Relaxed crystal structures

BaPd3Sb2 (C2/m), relaxed in r2SCAN+rVV10:
{"group": "C2/m", "cell": {"a": 17.355, "b": 4.474, "c": 7.889, "beta": 114.92}, "sites": [["Ba", "4i", 0.1523, 0, 0.0739], ["Pd", "4i", 0.0298, 0, 0.3692], ["Pd", "4i", 0.3096, 0, 0.5446], ["Pd", "4i", 0.4107, 0, 0.3479], ["Sb", "4i", 0.1823, 0, 0.6535], ["Sb", "4i", 0.4744, 0, 0.7949]]}

BaPd3Sb2 (C2/m), relaxed in r2SCAN+rVV10:
{"group": "C2/m", "cell": {"a": 17.797, "b": 4.59, "c": 10.787, "beta": 110.28}, "sites": [["Ba", "2a", 0, 0, 0], ["Ba", "4i", 0.1487, 0, 0.6927], ["Pd", "2d", 0, 0.5, 0.5], ["Pd", "4i", 0.2005, 0, 0.0895], ["Pd", "4i", 0.6438, 0, 0.1922], ["Pd", "4i", 0.0578, 0, 0.3836], ["Pd", "4i", 0.6645, 0, 0.4603], ["Sb", "4i", 0.6617, 0, 0.9602], ["Sb", "4i", 0.5106, 0, 0.2626], ["Sb", "4i", 0.1971, 0, 0.3374]]}

CuSn2Sb3 (P3m1), relaxed in r2SCAN+rVV10:
{"group": "P3m1", "cell": {"a": 4.367, "c": 9.998}, "sites": [["Sb", "1a", 0, 0, 0], ["Sn", "1b", "1/3", "2/3", 0.1454], ["Sb", "1c", "2/3", "1/3", 0.345], ["Sn", "1a", 0, 0, 0.4952], ["Sb", "1b", "1/3", "2/3", 0.7173], ["Cu", "1a", 0, 0, 0.7496]]}

Sc3Sb2Se (P-3m1), relaxed in r2SCAN+rVV10:
{"group": "P-3m1", "cell": {"a": 4.036, "c": 9.964}, "sites": [["Se", "1a", 0, 0, 0], ["Sc", "2d", "1/3", "2/3", 0.1545], ["Sb", "2d", "1/3", "2/3", 0.6734], ["Sc", "1b", 0, 0, 0.5]]}

Pd3Sn2Sb (Cmcm), relaxed in r2SCAN+rVV10:
{"group": "Cmcm", "cell": {"a": 12.189, "b": 6.994, "c": 5.623}, "sites": [["Pd", "4a", 0, 0, 0], ["Pd", "8e", 0.3356, 0, 0], ["Sn", "8g", 0.1693, 0.1634, 0.25], ["Sb", "4c", 0, 0.6716, 0.25]]}

Y2PdSb2 (P-4m2), relaxed in r2SCAN+rVV10:
{"group": "P-4m2", "cell": {"a": 4.477, "c": 6.521}, "sites": [["Pd", "1a", 0, 0, 0], ["Sb", "2g", 0, 0.5, 0.246], ["Y", "2g", 0, 0.5, 0.7219]]}

Sc3Sb2Se (Immm), relaxed in PBEsol:
{"group": "Immm", "cell": {"a": 3.993, "b": 5.691, "c": 12.064}, "sites": [["Sc", "2a", 0, 0, 0], ["Sc", "4i", 0, 0, 0.343], ["Sb", "4j", 0.5, 0, 0.1702], ["Se", "2d", 0.5, 0, 0.5]]}
